Relaxed crystal structures

CuInAl4S8 (R3m), relaxed in r2SCAN:
{"group": "R3m", "cell": {"a": 7.128, "c": 17.661}, "sites": [["Cu", "3a", 0, 0, 0], ["In", "3a", 0, 0, 0.3699], ["Al", "3a", 0, 0, 0.7504], ["Al", "9b", 0.1571, 0.8429, 0.21], ["S", "3a", 0, 0, 0.1311], ["S", "3a", 0, 0, 0.6179], ["S", "9b", 0.1605, 0.8395, 0.4658], ["S", "9b", 0.1705, 0.8295, 0.9499]]}

CuInAl4S8 (F-43m), relaxed in r2SCAN:
{"group": "F-43m", "cell": {"a": 10.109}, "sites": [["Cu", "4a", 0, 0, 0], ["In", "4c", 0.25, 0.25, 0.25], ["Al", "16e", 0.6318, 0.6318, 0.6318], ["S", "16e", 0.3895, 0.3895, 0.3895], ["S", "16e", 0.8677, 0.8677, 0.8677]]}
